Relaxed structures: Fm-3m PbS(100) on C2/m As2Te3(100)

5 cells of PbS(100) on 2 of As2Te3(100), with [011] along [010]; the film is strained by −4.3% and −4.6% in the plane and +1.3% along its normal. The learned potential PET-MAD placed the film on the substrate, for up to three pairs of terminations. DFT then relaxed up to 6 Å on each side of the interface, with the rest of the substrate held and the rest of the film rigid, and the same atoms of each slab alone.

The interface (32 As, 40 Pb, 40 S and 48 Te atoms), relaxed in r2SCAN+rVV10:
160
Lattice="4.0217 0 0 0 20.045 0 0 0 67.2" pbc="T T F"
Te 2.009 5.13 7.482
Te 2.009 15.152 7.482
As 4.021 6.503 8.682
As 4.021 16.526 8.682
Te 4.013 1.828 8.896
Te 4.013 11.85 8.896
As 2.002 3.485 10.022
As 2.002 13.507 10.022
Te 2.004 8.779 10.33
Te 2.004 18.802 10.33
Te 4.019 5.363 11.046
Te 4.019 15.385 11.046
As 4.012 0.605 11.357
As 4.012 10.628 11.357
Te 2.004 2.265 12.477
Te 2.004 12.288 12.477
As 2.011 7.554 12.653
As 2.011 17.576 12.653
Te 0 8.959 13.86
Te 0 18.982 13.86
Te 0 4.615 14.851
Te 0 14.637 14.851
As 2.011 6.02 16.058
As 2.011 16.042 16.058
Te 2.011 1.298 16.234
Te 2.011 11.32 16.234
As 0 2.949 17.343
As 0 12.971 17.343
Te 0 8.182 17.613
Te 0 18.204 17.613
Te 2.011 4.8 18.401
Te 2.011 14.823 18.401
As 2.011 0.011 18.671
As 2.011 10.034 18.671
Te 0 1.662 19.779
Te 0 11.685 19.779
As 0 6.962 19.955
As 0 16.985 19.955
Te 2.011 8.367 21.162
Te 2.011 18.39 21.162
Te 2.011 4.023 22.154
Te 2.011 14.046 22.154
As 0 5.428 23.361
As 0 15.45 23.361
Te 0 0.706 23.537
Te 0 10.728 23.537
As 2.011 2.357 24.646
As 2.011 12.379 24.646
Te 2.011 7.59 24.916
Te 2.011 17.612 24.916
Te 0 4.208 25.703
Te 0 14.231 25.703
As 0 9.442 25.973
As 0 19.464 25.973
Te 2.011 1.07 27.082
Te 2.011 11.093 27.082
As 2.011 6.37 27.258
As 2.011 16.393 27.258
Te 0 7.775 28.465
Te 0 17.798 28.465
Te 0 3.431 29.457
Te 0 13.454 29.457
As 2.011 4.836 30.664
As 2.011 14.843 30.681
Te 2.012 0.172 30.758
Te 2.012 10.163 30.838
As 0.001 1.788 31.918
As 0.001 11.797 31.971
Te 0.002 7.034 32.154
Te 0.002 17.065 32.172
Te 2.012 3.591 32.99
Te 2.012 13.63 33.021
As 2.013 18.94 33.184
As 2.013 8.867 33.256
Te 0.002 0.501 34.376
Te 0.002 10.501 34.41
As 0.002 5.771 34.452
As 0.003 15.911 34.532
Te 2.013 17.377 35.636
Te 2.013 7.13 35.685
Pb 2.016 1.002 38.35
Pb 2.015 13.061 38.411
Pb 2.016 5.034 38.534
S 0.005 3.014 38.644
Pb 2.016 9.072 38.599
S 0.005 19.052 38.65
S 0.005 11.06 38.698
S 0.005 15.038 38.668
S 0.005 7.043 38.774
Pb 2.016 17.033 38.848
S 2.016 1.02 41.249
S 2.015 13.054 41.293
S 2.016 5.024 41.42
S 2.015 9.048 41.445
Pb 0.005 3.013 41.457
Pb 0.005 7.025 41.548
Pb 0.005 11.06 41.505
Pb 0.005 15.021 41.541
Pb 0.005 19.108 41.513
S 2.015 17.061 41.673
Pb 2.016 1.024 44.586
S 0.005 3.028 44.586
Pb 2.016 5.033 44.586
S 0.005 7.037 44.586
Pb 2.016 9.042 44.586
S 0.005 11.046 44.586
Pb 2.016 13.051 44.586
S 0.005 15.055 44.586
Pb 2.016 17.06 44.586
S 0.005 19.064 44.586
S 2.016 1.024 47.597
Pb 0.005 3.028 47.597
S 2.016 5.033 47.597
Pb 0.005 7.037 47.597
S 2.016 9.042 47.597
Pb 0.005 11.046 47.597
S 2.016 13.051 47.597
Pb 0.005 15.055 47.597
S 2.016 17.06 47.597
Pb 0.005 19.064 47.597
Pb 2.016 1.024 50.607
S 0.005 3.028 50.607
Pb 2.016 5.033 50.607
S 0.005 7.037 50.607
Pb 2.016 9.042 50.607
S 0.005 11.046 50.607
Pb 2.016 13.051 50.607
S 0.005 15.055 50.607
Pb 2.016 17.06 50.607
S 0.005 19.064 50.607
S 2.016 1.024 53.618
Pb 0.005 3.028 53.618
S 2.016 5.033 53.618
Pb 0.005 7.037 53.618
S 2.016 9.042 53.618
Pb 0.005 11.046 53.618
S 2.016 13.051 53.618
Pb 0.005 15.055 53.618
S 2.016 17.06 53.618
Pb 0.005 19.064 53.618
Pb 2.021 1.024 56.724
Pb 2.021 5.033 56.724
Pb 2.021 9.042 56.724
Pb 2.021 13.051 56.724
Pb 2.021 17.06 56.724
S 0.011 3.028 56.838
S 0.011 7.037 56.838
S 0.011 11.046 56.838
S 0.011 15.055 56.838
S 0.011 19.064 56.838
S 2.019 1.024 59.528
S 2.019 5.032 59.528
S 2.019 9.041 59.528
S 2.019 13.05 59.528
S 2.019 17.059 59.528
Pb 0.007 3.024 59.687
Pb 0.007 7.033 59.687
Pb 0.007 11.042 59.687
Pb 0.007 15.051 59.687
Pb 0.007 19.06 59.687

The strained slab of Fm-3m PbS(100) alone (40 Pb and 40 S atoms), relaxed in r2SCAN+rVV10:
80
Lattice="4.0217 0 0 0 20.045 0 0 0 34.56" pbc="T T F"
Pb 2.016 1.019 6.696
Pb 2.016 5.028 6.696
Pb 2.016 9.037 6.696
Pb 2.016 13.046 6.696
Pb 2.016 17.055 6.696
S 0.006 3.027 6.858
S 0.006 7.036 6.858
S 0.006 11.045 6.858
S 0.006 15.054 6.858
S 0.006 19.063 6.858
S 2.019 1.026 9.543
S 2.019 5.035 9.543
S 2.019 9.044 9.543
S 2.019 13.053 9.543
S 2.019 17.062 9.543
Pb 0.007 3.031 9.659
Pb 0.007 7.04 9.659
Pb 0.007 11.049 9.659
Pb 0.007 15.058 9.659
Pb 0.007 19.067 9.659
Pb 2.014 1.026 12.763
S 0.003 3.03 12.763
Pb 2.014 5.035 12.763
S 0.003 7.039 12.763
Pb 2.014 9.044 12.763
S 0.003 11.048 12.763
Pb 2.014 13.053 12.763
S 0.003 15.057 12.763
Pb 2.014 17.062 12.763
S 0.003 19.066 12.763
S 2.014 1.026 15.774
Pb 0.003 3.03 15.774
S 2.014 5.035 15.774
Pb 0.003 7.039 15.774
S 2.014 9.044 15.774
Pb 0.003 11.048 15.774
S 2.014 13.053 15.774
Pb 0.003 15.057 15.774
S 2.014 17.062 15.774
Pb 0.003 19.066 15.774
Pb 2.014 1.026 18.784
S 0.003 3.03 18.784
Pb 2.014 5.035 18.784
S 0.003 7.039 18.784
Pb 2.014 9.044 18.784
S 0.003 11.048 18.784
Pb 2.014 13.053 18.784
S 0.003 15.057 18.784
Pb 2.014 17.062 18.784
S 0.003 19.066 18.784
S 2.014 1.026 21.795
Pb 0.003 3.03 21.795
S 2.014 5.035 21.795
Pb 0.003 7.039 21.795
S 2.014 9.044 21.795
Pb 0.003 11.048 21.795
S 2.014 13.053 21.795
Pb 0.003 15.057 21.795
S 2.014 17.062 21.795
Pb 0.003 19.066 21.795
Pb 2.018 1.026 24.901
Pb 2.018 5.035 24.901
Pb 2.018 9.044 24.901
Pb 2.018 13.053 24.901
Pb 2.018 17.062 24.901
S 0.009 3.031 25.015
S 0.009 7.04 25.015
S 0.009 11.049 25.015
S 0.009 15.057 25.015
S 0.009 19.066 25.015
S 2.017 1.026 27.705
S 2.017 5.035 27.705
S 2.017 9.044 27.705
S 2.017 13.053 27.705
S 2.017 17.062 27.705
Pb 0.005 3.026 27.864
Pb 0.005 7.035 27.864
Pb 0.005 11.044 27.864
Pb 0.005 15.053 27.864
Pb 0.005 19.062 27.864
